Relaxed structures: Pna21 CdP2(100) on R-3m KLuS2(10-14)

5 cells of CdP2(100) on 4 of KLuS2(10-14), with [02-1] along [4-40-1]; the film is strained by +0.9% and −4.6% in the plane and +1.7% along its normal. The learned potential PET-MAD placed the film on the substrate, for up to three pairs of terminations. DFT then relaxed up to 6 Å on each side of the interface, with the rest of the substrate held and the rest of the film rigid, and the same atoms of each slab alone.

The interface (40 Cd, 28 K, 28 Lu, 80 P and 56 S atoms), relaxed in r2SCAN+rVV10:
232
Lattice="7.8564 8.5538 0 -7.8564 8.5538 0 0 0 51.84" pbc="T T F"
K -3.921 6.213 6.82
K 0.007 6.213 6.82
K 3.935 6.213 6.82
S -5.889 8.711 6.819
S -1.961 8.711 6.819
S 1.967 8.711 6.819
S 5.896 8.711 6.819
K 0.007 14.767 6.82
Lu 0.001 1.848 7.241
S -1.961 3.73 7.197
S 1.968 3.73 7.197
Lu -3.927 10.402 7.241
Lu 0.001 10.402 7.241
Lu 3.929 10.402 7.241
S -1.961 12.284 7.197
S 1.968 12.284 7.197
S 0.002 1.951 9.816
S -3.926 10.505 9.816
S 0.002 10.505 9.816
S 3.93 10.505 9.816
Lu -1.964 3.833 9.882
Lu 1.965 3.833 9.882
K -5.889 8.043 9.876
K -1.961 8.043 9.876
K 1.967 8.043 9.876
K 5.895 8.043 9.876
Lu -1.964 12.386 9.882
Lu 1.965 12.386 9.882
S -3.927 5.646 10.065
S 0.001 5.646 10.065
S 3.929 5.646 10.065
S 0.001 14.2 10.065
S -1.964 3.783 12.593
S 1.964 3.783 12.593
S -1.964 12.337 12.593
S 1.964 12.337 12.593
K 0 1.338 12.785
Lu -3.928 5.615 12.785
Lu 0 5.615 12.785
Lu 3.928 5.615 12.785
K -3.928 9.892 12.785
K 0 9.892 12.785
K 3.928 9.892 12.785
Lu 0 14.169 12.785
S -5.892 7.447 12.977
S -1.964 7.447 12.977
S 1.964 7.447 12.977
S 5.892 7.447 12.977
S -3.928 5.587 15.477
S 0 5.587 15.477
S 3.928 5.587 15.477
S 0 14.141 15.477
K -1.964 3.142 15.669
K 1.964 3.142 15.669
Lu -5.892 7.419 15.669
Lu -1.964 7.419 15.669
Lu 1.964 7.419 15.669
Lu 5.892 7.419 15.669
K -1.964 11.696 15.669
K 1.964 11.696 15.669
S 0 0.697 15.861
S -3.928 9.251 15.861
S 0 9.251 15.861
S 3.928 9.251 15.861
S -5.892 7.391 18.361
S -1.964 7.391 18.361
S 1.964 7.391 18.361
S 5.892 7.391 18.361
Lu 0 0.669 18.553
K -3.928 4.946 18.553
K 0 4.946 18.553
K 3.928 4.946 18.553
Lu -3.928 9.223 18.553
Lu 0 9.223 18.553
Lu 3.928 9.223 18.553
K 0 13.5 18.553
S -1.964 2.501 18.745
S 1.964 2.501 18.745
S -1.964 11.054 18.745
S 1.964 11.054 18.745
S 0.039 9.183 21.245
S -0.023 0.662 21.263
K -5.917 6.777 21.298
S -3.971 9.197 21.252
S 3.964 9.2 21.28
Lu -1.981 10.961 21.425
Lu 2.003 10.983 21.39
S -0.018 12.82 21.447
Lu -1.952 2.491 21.469
Lu 1.932 2.482 21.488
S -3.893 4.345 21.498
K 5.868 6.743 21.531
K -1.947 6.829 21.488
K 2.009 6.765 21.501
S -0.007 4.354 21.699
S -3.925 12.812 21.695
S 2.073 11.115 24.044
Lu 0.089 12.826 23.971
Lu -3.973 4.498 24.05
S -1.859 10.919 24.057
S 1.832 2.483 24.216
S -2.046 2.626 24.203
S 1.874 14.677 24.183
Lu -0.052 4.388 24.386
K 7.716 8.525 24.351
K -4.103 8.666 24.417
Lu -3.855 12.658 24.357
K 0.126 8.636 24.515
S 2.135 6.061 24.559
S -2.005 6.275 24.628
S -1.869 14.388 24.715
K 3.983 8.617 24.811
Cd 2.108 6.073 27.127
Cd -2.546 7.487 27.077
Cd -1.217 13.09 27.065
P 1.434 9.939 27.197
P -3.406 11.729 27.156
P -0.138 4.766 27.32
P -4.928 6.545 27.289
P 6.177 8.327 27.284
Cd 3.635 11.211 27.37
Cd 0.583 0.943 27.547
P -2.757 9.931 28.23
P 0.385 11.472 28.436
P -4.285 4.887 28.504
P 1.966 8.273 28.475
P -1.155 15.172 28.506
P 0.448 3.162 28.609
P 3.609 4.599 28.601
P -1.045 6.241 28.674
P 5.206 9.721 28.691
P -5.731 7.927 28.778
P -1.094 10.411 29.614
P 2.215 3.515 29.826
P -2.56 5.203 29.804
P 3.7 8.622 29.783
P 0.571 15.421 29.829
Cd -4.517 9.765 30.128
Cd 1.591 13.058 30.102
Cd -1.521 2.922 30.214
Cd 4.792 6.319 30.16
Cd 0.042 8.118 30.167
Cd 1.641 4.59 32.006
Cd -3.073 6.301 32.006
Cd 3.212 9.722 32.006
Cd -1.502 11.433 32.006
Cd 0.069 16.566 32.006
P -0.994 1.804 32.384
P 0.577 6.936 32.384
P -4.137 8.647 32.384
P 2.148 12.069 32.384
P -2.566 13.779 32.384
P 0.415 2.916 33.551
P 1.986 8.048 33.551
P -2.728 9.759 33.551
P 3.558 13.18 33.551
P -1.156 14.891 33.551
P 3.56 4.855 33.67
P -1.154 6.566 33.67
P -5.868 8.277 33.67
P 5.131 9.988 33.67
P 0.417 11.698 33.67
P 3.125 6.633 34.799
P -1.589 8.344 34.799
P -6.303 10.055 34.799
P 4.696 11.766 34.799
P -0.018 13.476 34.799
Cd -0.934 4.444 35.138
Cd -5.648 6.154 35.138
Cd 5.351 7.865 35.138
Cd 0.638 9.576 35.138
Cd -4.076 11.287 35.138
Cd 0.637 1.022 37.108
Cd 2.208 6.154 37.108
Cd -2.506 7.865 37.108
Cd 3.78 11.287 37.108
Cd -0.934 12.998 37.108
P -0.018 4.925 37.446
P -4.731 6.636 37.446
P 6.268 8.347 37.446
P 1.554 10.057 37.446
P -3.16 11.768 37.446
P 0.417 3.144 38.572
P -4.297 4.855 38.572
P 1.988 8.277 38.572
P -2.726 9.987 38.572
P -1.155 15.12 38.572
P 3.556 4.626 38.694
P -1.158 6.336 38.694
P -5.871 8.047 38.694
P 5.128 9.758 38.694
P 0.414 11.469 38.694
P 2.148 3.513 39.861
P -2.566 5.223 39.861
P 3.719 8.645 39.861
P -0.994 10.356 39.861
P 0.577 15.488 39.861
Cd -1.498 2.876 40.235
Cd 4.787 6.297 40.235
Cd 0.073 8.008 40.235
Cd -4.641 9.719 40.235
Cd 1.644 13.14 40.235
Cd 1.641 4.616 42.068
Cd -3.073 6.326 42.068
Cd 3.212 9.748 42.068
Cd -1.502 11.459 42.068
Cd 0.069 16.591 42.068
P -1.021 1.781 42.451
P 0.551 6.913 42.451
P -4.163 8.624 42.451
P 2.122 12.045 42.451
P -2.592 13.756 42.451
P 0.487 2.84 43.564
P 2.058 7.972 43.564
P -2.656 9.683 43.564
P 3.629 13.105 43.564
P -1.084 14.815 43.564
P 3.533 4.933 43.767
P -1.181 6.644 43.767
P -5.895 8.354 43.767
P 5.104 10.065 43.767
P 0.39 11.776 43.767
Cd -1.142 4.353 44.761
Cd 5.143 7.774 44.761
Cd 0.429 9.485 44.761
Cd -4.285 11.196 44.761
Cd 2 14.617 44.761
P 2.92 6.572 45.055
P -1.794 8.283 45.055
P -6.508 9.993 45.055
P 4.491 11.704 45.055
P -0.223 13.415 45.055

The strained slab of Pna21 CdP2(100) alone (40 Cd and 80 P atoms), relaxed in r2SCAN+rVV10:
120
Lattice="7.8564 8.5538 0 -7.8564 8.5538 0 0 0 32" pbc="T T F"
P -0.207 4.836 7.045
P -4.92 6.547 7.045
P 6.079 8.257 7.045
P 1.365 9.968 7.045
P -3.349 11.679 7.045
Cd 0.431 0.92 7.329
Cd 2.003 6.053 7.329
Cd -2.711 7.764 7.329
Cd 3.574 11.185 7.329
Cd -1.14 12.896 7.329
P 0.397 3.202 8.343
P -4.317 4.913 8.343
P 1.968 8.335 8.343
P -2.746 10.045 8.343
P -1.175 15.178 8.343
P 3.644 4.542 8.525
P -1.069 6.253 8.525
P -5.783 7.963 8.525
P 5.215 9.674 8.525
P 0.502 11.385 8.525
P 2.134 3.499 9.654
P -2.58 5.21 9.654
P 3.705 8.631 9.654
P -1.009 10.342 9.654
P 0.562 15.474 9.654
Cd -1.496 2.903 10.043
Cd 4.789 6.325 10.043
Cd 0.075 8.036 10.043
Cd -4.639 9.746 10.043
Cd 1.646 13.168 10.043
Cd 1.653 4.585 11.884
Cd -3.061 6.296 11.884
Cd 3.224 9.717 11.884
Cd -1.49 11.428 11.884
Cd 0.082 16.561 11.884
P -0.982 1.799 12.262
P 0.59 6.931 12.262
P -4.124 8.642 12.262
P 2.161 12.064 12.262
P -2.553 13.774 12.262
P 0.427 2.911 13.43
P 1.999 8.043 13.43
P -2.715 9.754 13.43
P 3.57 13.175 13.43
P -1.144 14.886 13.43
P 3.572 4.85 13.548
P -1.142 6.561 13.548
P -5.856 8.272 13.548
P 5.143 9.983 13.548
P 0.429 11.693 13.548
P 3.137 6.628 14.677
P -1.577 8.339 14.677
P -6.291 10.05 14.677
P 4.708 11.761 14.677
P -0.006 13.472 14.677
Cd -0.921 4.439 15.016
Cd -5.635 6.149 15.016
Cd 5.364 7.86 15.016
Cd 0.65 9.571 15.016
Cd -4.064 11.282 15.016
Cd 0.649 1.017 16.987
Cd 2.221 6.149 16.987
Cd -2.493 7.86 16.987
Cd 3.792 11.282 16.987
Cd -0.922 12.993 16.987
P -0.005 4.92 17.324
P -4.719 6.631 17.324
P 6.28 8.342 17.324
P 1.566 10.052 17.324
P -3.148 11.763 17.324
P 0.429 3.139 18.451
P -4.285 4.85 18.451
P 2.001 8.272 18.451
P -2.713 9.982 18.451
P -1.142 15.115 18.451
P 3.569 4.621 18.573
P -1.145 6.331 18.573
P -5.859 8.042 18.573
P 5.14 9.753 18.573
P 0.426 11.464 18.573
P 2.16 3.508 19.739
P -2.553 5.218 19.739
P 3.732 8.64 19.739
P -0.982 10.351 19.739
P 0.589 15.483 19.739
Cd -1.486 2.871 20.113
Cd 4.799 6.292 20.113
Cd 0.085 8.003 20.113
Cd -4.628 9.714 20.113
Cd 1.657 13.136 20.113
Cd 1.653 4.611 21.946
Cd -3.061 6.321 21.946
Cd 3.224 9.743 21.946
Cd -1.49 11.454 21.946
Cd 0.082 16.586 21.946
P -1.008 1.776 22.329
P 0.563 6.908 22.329
P -4.151 8.619 22.329
P 2.134 12.04 22.329
P -2.58 13.751 22.329
P 0.499 2.835 23.442
P 2.07 7.967 23.442
P -2.643 9.678 23.442
P 3.642 13.1 23.442
P -1.072 14.81 23.442
P 3.545 4.928 23.645
P -1.168 6.638 23.645
P -5.882 8.349 23.645
P 5.117 10.06 23.645
P 0.403 11.771 23.645
Cd -1.13 4.348 24.639
Cd 5.155 7.769 24.639
Cd 0.441 9.48 24.639
Cd -4.272 11.191 24.639
Cd 2.013 14.612 24.639
P 2.932 6.567 24.933
P -1.782 8.278 24.933
P -6.495 9.988 24.933
P 4.504 11.699 24.933
P -0.21 13.41 24.933
